Relaxed structures: Ibam Ba2ZnSb2(110) on R-3m Bi2Se3(0001)

2 cells of Ba2ZnSb2(110) on 8 of Bi2Se3(0001), with [001] along [10-10]; the film is strained by +4.3% and +3.1% in the plane and −2.2% along its normal. The learned potential PET-MAD placed the film on the substrate, for up to three pairs of terminations. DFT then relaxed up to 6 Å on each side of the interface, with the rest of the substrate held and the rest of the film rigid, and the same atoms of each slab alone.

The interface (32 Ba, 48 Bi, 32 Sb, 72 Se and 16 Zn atoms), relaxed in r2SCAN+rVV10:
200
Lattice="0 7.1838 0 -16.5902 0 0 0 0 67.2" pbc="T T F"
Se -16.582 0.007 7.243
Se -12.434 0.007 7.243
Se -8.287 0.007 7.243
Se -4.139 0.007 7.243
Se -14.508 3.599 7.243
Se -10.361 3.599 7.243
Se -6.213 3.599 7.243
Se -2.066 3.599 7.243
Bi -14.51 1.204 8.782
Bi -10.363 1.204 8.782
Bi -6.215 1.204 8.782
Bi -2.067 1.204 8.782
Bi -16.584 4.795 8.782
Bi -12.436 4.795 8.782
Bi -8.289 4.795 8.782
Bi -4.141 4.795 8.782
Se -16.585 2.398 10.718
Se -12.438 2.398 10.718
Se -8.29 2.398 10.718
Se -4.143 2.398 10.718
Se -14.511 5.99 10.718
Se -10.364 5.99 10.718
Se -6.216 5.99 10.718
Se -2.069 5.99 10.718
Bi -12.443 0 12.637
Bi -8.295 0 12.637
Bi -4.148 0 12.637
Bi 0 0 12.637
Bi -14.517 3.592 12.637
Bi -10.369 3.592 12.637
Bi -6.221 3.592 12.637
Bi -2.074 3.592 12.637
Se -14.517 1.197 14.196
Se -10.369 1.197 14.196
Se -6.221 1.197 14.196
Se -2.074 1.197 14.196
Se -12.443 4.789 14.196
Se -8.295 4.789 14.196
Se -4.148 4.789 14.196
Se 0 4.789 14.196
Se -12.443 2.395 16.943
Se -8.295 2.395 16.943
Se -4.148 2.395 16.943
Se 0 2.395 16.943
Se -14.517 5.986 16.943
Se -10.369 5.986 16.943
Se -6.221 5.986 16.943
Se -2.074 5.986 16.943
Bi -12.443 0 18.502
Bi -8.295 0 18.502
Bi -4.148 0 18.502
Bi 0 0 18.502
Bi -14.517 3.592 18.502
Bi -10.369 3.592 18.502
Bi -6.221 3.592 18.502
Bi -2.074 3.592 18.502
Se -14.517 1.197 20.437
Se -10.369 1.197 20.437
Se -6.221 1.197 20.437
Se -2.074 1.197 20.437
Se -12.443 4.789 20.437
Se -8.295 4.789 20.437
Se -4.148 4.789 20.437
Se 0 4.789 20.437
Bi -12.443 2.395 22.372
Bi -8.295 2.395 22.372
Bi -4.148 2.395 22.372
Bi 0 2.395 22.372
Bi -14.517 5.986 22.372
Bi -10.369 5.986 22.372
Bi -6.221 5.986 22.372
Bi -2.074 5.986 22.372
Se -12.443 0 23.931
Se -8.295 0 23.931
Se -4.148 0 23.931
Se 0 0 23.931
Se -14.517 3.592 23.931
Se -10.369 3.592 23.931
Se -6.221 3.592 23.931
Se -2.074 3.592 23.931
Se -14.517 1.197 26.678
Se -10.369 1.197 26.678
Se -6.221 1.197 26.678
Se -2.074 1.197 26.678
Se -12.443 4.789 26.678
Se -8.295 4.789 26.678
Se -4.148 4.789 26.678
Se 0 4.789 26.678
Bi -12.443 2.395 28.237
Bi -8.295 2.395 28.237
Bi -4.148 2.395 28.237
Bi 0 2.395 28.237
Bi -14.517 5.986 28.237
Bi -10.369 5.986 28.237
Bi -6.221 5.986 28.237
Bi -2.074 5.986 28.237
Se -16.577 0.035 30.179
Se -8.308 0.011 30.193
Se -14.496 3.574 30.229
Se -10.358 3.611 30.186
Se -6.226 3.608 30.183
Se -2.114 3.577 30.215
Se -4.135 7.127 30.197
Se -12.455 7.174 30.185
Bi -0.005 4.762 31.984
Bi -2.13 1.145 32.09
Bi -14.477 1.159 32.106
Bi -10.388 1.204 32.075
Bi -6.198 1.192 32.059
Bi -12.466 4.749 32.125
Bi -8.307 4.858 32.054
Bi -4.125 4.748 32.166
Se -0.013 2.349 33.554
Se -8.289 2.446 33.571
Se -4.145 2.332 33.736
Se -12.433 2.412 33.733
Se -14.53 5.926 33.689
Se -10.36 6.012 33.695
Se -6.233 6.033 33.692
Se -2.078 5.965 33.722
Ba -8.34 0.334 35.983
Ba -0.022 4.382 36.025
Sb -0.067 0.63 36.679
Sb -8.363 4.082 36.693
Ba -3.484 0.637 37.363
Ba -11.769 4.076 37.412
Sb -2.812 4.224 38.047
Sb -11.109 0.495 38.054
Zn -9.053 2.304 38.594
Zn -0.772 2.402 38.595
Zn -9.097 5.843 38.662
Zn -0.813 6.074 38.664
Sb -6.908 0.505 39.144
Sb -15.206 4.205 39.164
Ba -14.522 0.592 39.439
Ba -6.22 4.128 39.437
Sb -1.518 0.641 40.605
Sb -9.802 4.08 40.603
Ba -9.829 0.561 41.305
Ba -1.534 4.153 41.305
Ba -4.808 0.578 42.103
Ba -13.103 4.17 42.103
Sb -13.196 0.555 42.838
Sb -4.901 4.146 42.838
Ba -0.091 0.555 43.874
Ba -8.386 4.147 43.874
Sb -7.693 0.601 44.257
Sb -15.988 4.192 44.257
Zn -13.92 2.353 44.833
Zn -5.625 5.945 44.833
Zn -5.599 2.381 44.857
Zn -13.894 5.973 44.857
Sb -3.534 0.536 45.43
Sb -11.829 4.128 45.43
Ba -11.136 0.587 45.816
Ba -2.841 4.179 45.816
Sb -14.628 0.584 46.85
Sb -6.333 4.176 46.85
Ba -6.423 0.561 47.583
Ba -14.718 4.153 47.583
Ba -1.401 0.578 48.382
Ba -9.697 4.17 48.382
Sb -9.79 0.555 49.116
Sb -1.494 4.146 49.116
Ba -13.275 0.555 50.152
Ba -4.98 4.147 50.152
Sb -4.286 0.601 50.535
Sb -12.582 4.192 50.535
Zn -10.514 2.353 51.111
Zn -2.193 2.381 51.135
Zn -2.219 5.945 51.111
Zn -10.488 5.973 51.135
Sb -0.128 0.536 51.708
Sb -8.423 4.128 51.708
Ba -7.73 0.587 52.094
Ba -16.025 4.179 52.094
Sb -11.222 0.584 53.128
Sb -2.926 4.176 53.128
Ba -3.016 0.561 53.861
Ba -11.311 4.153 53.861
Ba -14.585 0.578 54.66
Ba -6.29 4.17 54.66
Sb -6.38 0.571 55.347
Sb -14.675 4.162 55.347
Ba -9.918 0.572 56.552
Ba -1.623 4.164 56.552
Sb -0.882 0.572 56.872
Sb -9.177 4.164 56.872
Zn -7.085 2.303 57.338
Zn -15.378 2.432 57.339
Zn -15.38 5.895 57.338
Zn -7.083 6.023 57.339
Sb -13.325 0.57 57.934
Sb -5.03 4.162 57.934
Ba -4.359 0.577 58.219
Ba -12.654 4.168 58.219
Sb -7.647 0.568 59.405
Sb -15.942 4.16 59.405
Ba -15.984 0.566 59.951
Ba -7.689 4.158 59.951

The strained slab of Ibam Ba2ZnSb2(110) alone (32 Ba, 32 Sb and 16 Zn atoms), relaxed in r2SCAN+rVV10:
80
Lattice="0 7.1838 0 -16.5902 0 0 0 0 38.4" pbc="T T F"
Ba -8.433 0.569 7.246
Ba -0.138 4.16 7.247
Sb -0.167 0.569 7.779
Sb -8.462 4.161 7.778
Ba -3.461 0.568 8.948
Ba -11.755 4.163 8.948
Sb -11.113 0.57 9.253
Sb -2.818 4.161 9.253
Zn -0.754 2.304 9.833
Zn -9.048 2.426 9.834
Zn -9.048 5.897 9.833
Zn -0.752 6.017 9.835
Sb -6.919 0.568 10.304
Sb -15.214 4.16 10.304
Ba -14.53 0.57 10.597
Ba -6.235 4.161 10.597
Sb -1.469 0.57 11.85
Sb -9.764 4.163 11.849
Ba -9.836 0.565 12.523
Ba -1.541 4.157 12.523
Ba -4.815 0.582 13.322
Ba -13.11 4.174 13.322
Sb -13.203 0.558 14.056
Sb -4.908 4.15 14.056
Ba -0.098 0.559 15.092
Ba -8.393 4.151 15.092
Sb -7.7 0.605 15.475
Sb -15.995 4.196 15.475
Zn -13.927 2.357 16.052
Zn -5.606 2.385 16.075
Zn -5.632 5.949 16.052
Zn -13.901 5.977 16.075
Sb -3.541 0.54 16.648
Sb -11.836 4.132 16.648
Ba -11.143 0.591 17.034
Ba -2.848 4.183 17.034
Sb -14.635 0.588 18.068
Sb -6.34 4.18 18.068
Ba -6.429 0.565 18.802
Ba -14.725 4.157 18.802
Ba -1.408 0.582 19.6
Ba -9.703 4.174 19.6
Sb -9.796 0.558 20.334
Sb -1.501 4.15 20.334
Ba -13.282 0.559 21.37
Ba -4.987 4.151 21.37
Sb -4.293 0.605 21.753
Sb -12.588 4.196 21.753
Zn -10.52 2.357 22.33
Zn -2.225 5.949 22.33
Zn -2.2 2.385 22.353
Zn -10.495 5.977 22.353
Sb -0.135 0.54 22.926
Sb -8.43 4.132 22.926
Ba -7.737 0.591 23.312
Ba -16.032 4.183 23.312
Sb -11.229 0.588 24.346
Sb -2.933 4.18 24.346
Ba -3.023 0.565 25.08
Ba -11.318 4.157 25.08
Ba -14.592 0.582 25.878
Ba -6.297 4.174 25.878
Sb -6.387 0.574 26.566
Sb -14.682 4.166 26.566
Ba -9.925 0.576 27.77
Ba -1.63 4.167 27.77
Sb -0.889 0.576 28.09
Sb -9.184 4.168 28.09
Zn -7.092 2.307 28.556
Zn -15.385 2.435 28.557
Zn -15.387 5.898 28.556
Zn -7.09 6.027 28.557
Sb -13.332 0.574 29.152
Sb -5.037 4.165 29.152
Ba -4.365 0.58 29.437
Ba -12.661 4.172 29.437
Sb -7.654 0.572 30.623
Sb -15.949 4.164 30.623
Ba -15.99 0.57 31.169
Ba -7.695 4.162 31.169
